Relaxed surfaces of Sn17S24Te7Cl20 (P1)

Miller indices refer to the conventional cell with roughly a = 6.3 Å, b = 6.3 Å, c = 55.6 Å, alpha = 90.5°, beta = 90.0°, gamma = 119.6°. A slab's termination, or an adsorbate's site, needn't be the most stable one. Unless it was free, the lattice is the bulk crystal's, which may come from another functional.

A (001) slab (20 Cl, 24 S, 17 Sn and 7 Te atoms), relaxed in r2SCAN+rVV10 with the first 50 atoms held:
68
Lattice="6.3171 0 0 -3.1543 5.5004 0 0 0 67.1893" pbc="T T F"
S 4.115 0.87 13.112
S 0.957 2.703 13.112
S -2.199 4.537 13.112
Sn -0.096 0.87 14.578
Sn 3.064 2.703 14.577
Sn -0.093 4.537 14.578
S 2.011 0.87 16.044
S -1.147 2.703 16.044
S 2.013 4.536 16.044
S 4.122 0.863 19.087
S 0.961 2.701 19.085
S -2.197 4.544 19.081
Sn 3.077 2.699 20.543
Sn -0.089 0.878 20.555
Sn -0.097 4.532 20.551
S 2.016 0.867 22.026
S -1.146 2.707 22.029
S 2.026 4.532 22.011
Te 4.022 0.458 25.19
Te 1.491 3.211 25.158
Te 4.59 1.416 27.632
Te 0.97 2.261 27.621
Te -1.964 4.58 29.835
Te 3.27 0.02 31.409
Te 2.272 3.636 31.405
Cl -0.397 1.835 32.646
Sn -0.306 1.757 34.949
Cl 1.89 1.747 35.61
Cl -1.37 3.633 35.749
Cl 1.786 5.361 35.664
Cl 3.959 1.664 38.791
Cl 0.862 3.558 38.78
Cl -2.394 5.42 38.803
Sn -1.298 3.551 39.564
Cl 1.869 1.711 41.776
Cl -1.289 3.552 41.861
Sn 1.873 1.713 44.076
Cl 4.038 1.708 44.843
Cl 0.799 3.592 44.844
Cl -2.364 5.339 44.845
Cl -0.189 1.755 47.939
Cl 2.962 3.505 47.939
Cl -0.272 5.39 47.944
Sn 1.891 5.384 48.718
Cl -1.263 3.539 50.92
Cl 1.896 5.384 51.015
Sn -1.268 3.54 53.219
Cl -0.177 1.672 53.993
Cl 2.883 3.522 53.986
Cl -0.205 5.425 53.991
S 4.111 0.869 7.14
S 0.954 2.702 7.14
S -2.203 4.536 7.14
Sn -0.1 0.869 8.606
Sn 3.06 2.702 8.606
Sn -0.097 4.536 8.606
S 2.006 0.869 10.072
S -1.151 2.702 10.072
S 2.009 4.536 10.072
S 3.978 1.705 57.118
S 0.82 3.539 57.118
S -2.337 5.371 57.118
Sn -0.234 1.706 58.583
Sn 2.927 3.539 58.583
Sn -0.231 5.371 58.583
S 1.873 1.705 60.048
S -1.284 3.539 60.049
S 1.876 5.372 60.048

A (001) slab (20 Cl, 24 S, 17 Sn and 7 Te atoms), relaxed in r2SCAN+rVV10 with the first 50 atoms held:
68
Lattice="6.3171 0 0 -3.1543 5.5004 0 0 0 67.1874" pbc="T T F"
S 4.122 0.863 13.116
S 0.961 2.701 13.114
S -2.197 4.544 13.109
Sn -0.089 0.878 14.583
Sn 3.077 2.699 14.571
Sn -0.097 4.532 14.579
S 2.026 4.532 16.04
S 2.016 0.867 16.054
S -1.146 2.707 16.057
Te 4.022 0.458 19.218
Te 1.491 3.211 19.186
Te 0.97 2.261 21.649
Te 4.59 1.416 21.66
Te -1.964 4.58 23.863
Te 3.27 0.02 25.437
Te 2.272 3.636 25.433
Cl -0.397 1.835 26.675
Sn -0.306 1.757 28.977
Cl 1.89 1.747 29.638
Cl 1.786 5.361 29.692
Cl -1.37 3.633 29.777
Cl 3.959 1.664 32.819
Cl 0.862 3.558 32.808
Cl -2.394 5.42 32.832
Sn -1.298 3.551 33.593
Cl 1.869 1.711 35.804
Cl -1.289 3.552 35.889
Sn 1.873 1.713 38.104
Cl 4.038 1.708 38.871
Cl 0.799 3.592 38.873
Cl -2.364 5.339 38.873
Cl -0.189 1.755 41.968
Cl 2.962 3.505 41.968
Cl -0.272 5.39 41.972
Sn 1.891 5.384 42.747
Cl -1.263 3.539 44.948
Cl 1.896 5.384 45.044
Sn -1.268 3.54 47.247
Cl -0.177 1.672 48.021
Cl 2.883 3.522 48.015
Cl -0.205 5.425 48.019
S 3.978 1.705 51.146
S 0.82 3.539 51.146
S -2.337 5.371 51.146
Sn -0.234 1.706 52.611
Sn 2.927 3.539 52.612
Sn -0.231 5.371 52.611
S 1.873 1.705 54.076
S -1.284 3.539 54.078
S 1.876 5.372 54.077
S 4.115 0.87 7.14
S 0.957 2.703 7.14
S -2.199 4.537 7.14
Sn -0.096 0.87 8.606
Sn 3.064 2.703 8.606
Sn -0.093 4.537 8.606
S 2.011 0.87 10.072
S -1.147 2.703 10.072
S 2.013 4.536 10.072
S 3.98 1.705 57.115
S 0.823 3.539 57.115
S -2.334 5.372 57.115
Sn -0.231 1.705 58.582
Sn 2.929 3.539 58.581
Sn -0.228 5.372 58.581
S 1.875 1.706 60.047
S -1.282 3.539 60.047
S 1.878 5.373 60.047
